Relaxed structures: Fm-3m LiF(100) on Fm-3m CsH(100)

5 cells of LiF(100) on 2 of CsH(100), with [031] along [001]; the film is strained by +0.7% and +0.7% in the plane and −0.2% along its normal. The learned potential PET-MAD placed the film on the substrate, for up to three pairs of terminations. DFT then relaxed up to 6 Å on each side of the interface, with the rest of the substrate held and the rest of the film rigid, and the same atoms of each slab alone.

The interface (12 Cs, 45 F, 12 H and 45 Li atoms), relaxed in r2SCAN+rVV10:
114
Lattice="4.4652 4.4652 0 -4.4652 4.4652 0 0 0 48" pbc="T T F"
Cs -2.233 6.696 6.621
Cs 2.232 6.696 6.621
H -0.005 4.459 6.686
H -0.005 8.924 6.686
H 2.224 2.231 9.762
Cs -4.454 4.474 9.775
Cs 0.012 4.474 9.775
H 2.224 6.696 9.762
H 0 0 12.941
Cs -2.233 2.233 12.941
Cs 2.233 2.233 12.941
H 0 4.465 12.941
Cs 0 0 16.098
H -2.233 2.233 16.098
H 2.233 2.233 16.098
Cs 0 4.465 16.098
Cs -2.236 2.238 19.197
H -0.005 0.006 19.281
Cs 2.219 2.25 19.303
H -0.014 4.482 19.282
H -2.231 2.24 22.215
Cs -0.002 0.008 22.46
Cs -0.027 4.504 22.464
H 2.191 2.272 22.911
Li 2.154 2.282 25.029
F 0.331 1.371 25.389
F 1.231 4.1 25.388
F -1.406 4.933 25.394
F -0.503 7.665 25.394
Li 2.998 4.98 25.546
F 2.14 6.752 25.528
Li -0.551 3.136 25.552
Li -3.175 4.059 25.564
Li 0.37 5.895 25.558
Li 0.393 1.404 27.424
F 2.144 2.285 27.437
Li 1.262 4.035 27.423
Li -1.437 4.999 27.427
Li -0.572 7.635 27.426
F -0.527 3.179 27.455
F -3.215 4.08 27.459
F 3.038 4.957 27.453
F 0.35 5.856 27.457
Li 2.144 6.749 27.483
F 0.357 1.395 29.432
Li 2.143 2.285 29.431
Li -0.531 3.183 29.436
Li -3.22 4.076 29.437
F 1.252 4.072 29.431
F -1.43 4.964 29.432
Li 3.04 4.96 29.436
Li 0.353 5.853 29.437
F 2.144 6.751 29.435
F -0.535 7.643 29.432
Li 0.358 1.393 31.419
F 2.143 2.286 31.419
F -0.536 3.179 31.419
F -3.215 4.072 31.419
Li 1.251 4.072 31.419
Li -1.429 4.965 31.419
F 3.037 4.965 31.419
F 0.358 5.858 31.419
Li 2.143 6.751 31.419
Li -0.536 7.644 31.419
F 0.358 1.393 33.398
Li 2.143 2.286 33.398
Li -0.536 3.179 33.398
Li -3.215 4.072 33.398
F 1.251 4.072 33.398
F -1.429 4.965 33.398
Li 3.037 4.965 33.398
Li 0.358 5.858 33.398
F 2.143 6.751 33.398
F -0.536 7.644 33.398
Li 0.358 1.393 35.377
F 2.143 2.286 35.377
F -0.536 3.179 35.377
F -3.215 4.072 35.377
Li 1.251 4.072 35.377
Li -1.429 4.965 35.377
F 3.037 4.965 35.377
F 0.358 5.858 35.377
Li 2.143 6.751 35.377
Li -0.536 7.644 35.377
F 0.358 1.393 37.356
Li 2.143 2.286 37.356
Li -0.536 3.179 37.356
Li -3.215 4.072 37.356
F 1.251 4.072 37.356
F -1.429 4.965 37.356
Li 3.037 4.965 37.356
Li 0.358 5.858 37.356
F 2.143 6.751 37.356
F -0.536 7.644 37.356
Li 0.362 1.395 39.348
F 2.146 2.286 39.336
F -0.533 3.179 39.336
F -3.212 4.072 39.336
Li 1.255 4.074 39.348
Li -1.424 4.967 39.348
F 3.039 4.965 39.336
F 0.36 5.858 39.336
Li 2.148 6.753 39.348
Li -0.531 7.646 39.348
Li 2.145 2.286 41.274
Li -0.534 3.179 41.274
Li -3.213 4.072 41.274
Li 3.038 4.965 41.274
Li 0.359 5.858 41.274
F 0.361 1.393 41.355
F 1.254 4.072 41.355
F -1.425 4.965 41.355
F 2.148 6.752 41.355
F -0.531 7.645 41.355

The strained slab of Fm-3m LiF(100) alone (45 F and 45 Li atoms), relaxed in r2SCAN+rVV10:
90
Lattice="4.4652 4.4652 0 -4.4652 4.4652 0 0 0 30.24" pbc="T T F"
F 0.357 1.395 7.178
Li 2.142 2.288 7.238
Li -0.537 3.181 7.237
Li -3.214 4.074 7.237
F 1.251 4.074 7.178
F -1.429 4.968 7.177
Li 3.039 4.966 7.237
Li 0.357 5.86 7.236
F 2.144 6.754 7.178
F -0.535 7.647 7.178
Li 0.354 1.395 9.171
F 2.143 2.289 9.182
F -0.536 3.182 9.182
F -3.215 4.075 9.182
Li 1.248 4.075 9.17
Li -1.431 4.968 9.172
F 3.036 4.968 9.182
F 0.357 5.861 9.182
Li 2.141 6.754 9.169
Li -0.537 7.647 9.171
F 0.356 1.396 11.162
Li 2.14 2.288 11.162
Li -0.539 3.182 11.163
Li -3.218 4.075 11.163
F 1.249 4.075 11.162
F -1.43 4.969 11.162
Li 3.032 4.967 11.161
Li 0.355 5.862 11.163
F 2.142 6.755 11.162
F -0.537 7.647 11.162
Li 0.355 1.397 13.145
F 2.141 2.29 13.145
F -0.538 3.183 13.145
F -3.217 4.076 13.145
Li 1.248 4.076 13.145
Li -1.431 4.969 13.145
F 3.034 4.969 13.145
F 0.355 5.862 13.145
Li 2.141 6.755 13.145
Li -0.538 7.648 13.145
F 0.355 1.397 15.124
Li 2.141 2.29 15.124
Li -0.538 3.183 15.124
Li -3.217 4.076 15.124
F 1.248 4.076 15.124
F -1.431 4.969 15.124
Li 3.034 4.969 15.124
Li 0.355 5.862 15.124
F 2.141 6.755 15.124
F -0.538 7.648 15.124
Li 0.355 1.397 17.102
F 2.141 2.29 17.102
F -0.538 3.183 17.102
F -3.217 4.076 17.102
Li 1.248 4.076 17.102
Li -1.431 4.969 17.102
F 3.034 4.969 17.102
F 0.355 5.862 17.102
Li 2.141 6.755 17.102
Li -0.538 7.648 17.102
F 0.355 1.397 19.081
Li 2.141 2.29 19.081
Li -0.538 3.183 19.081
Li -3.217 4.076 19.081
F 1.248 4.076 19.081
F -1.431 4.969 19.081
Li 3.034 4.969 19.081
Li 0.355 5.862 19.081
F 2.141 6.755 19.081
F -0.538 7.648 19.081
Li 0.359 1.399 21.073
F 2.143 2.29 21.062
F -0.536 3.183 21.062
F -3.215 4.076 21.062
Li 1.253 4.078 21.073
Li -1.427 4.971 21.073
F 3.036 4.969 21.062
F 0.357 5.862 21.062
Li 2.146 6.757 21.073
Li -0.533 7.65 21.073
Li 2.142 2.29 22.999
Li -0.537 3.183 22.999
Li -3.216 4.076 22.999
Li 3.035 4.969 22.999
Li 0.356 5.862 22.999
F 0.359 1.397 23.08
F 1.252 4.076 23.08
F -1.427 4.97 23.08
F 2.145 6.755 23.08
F -0.534 7.649 23.08
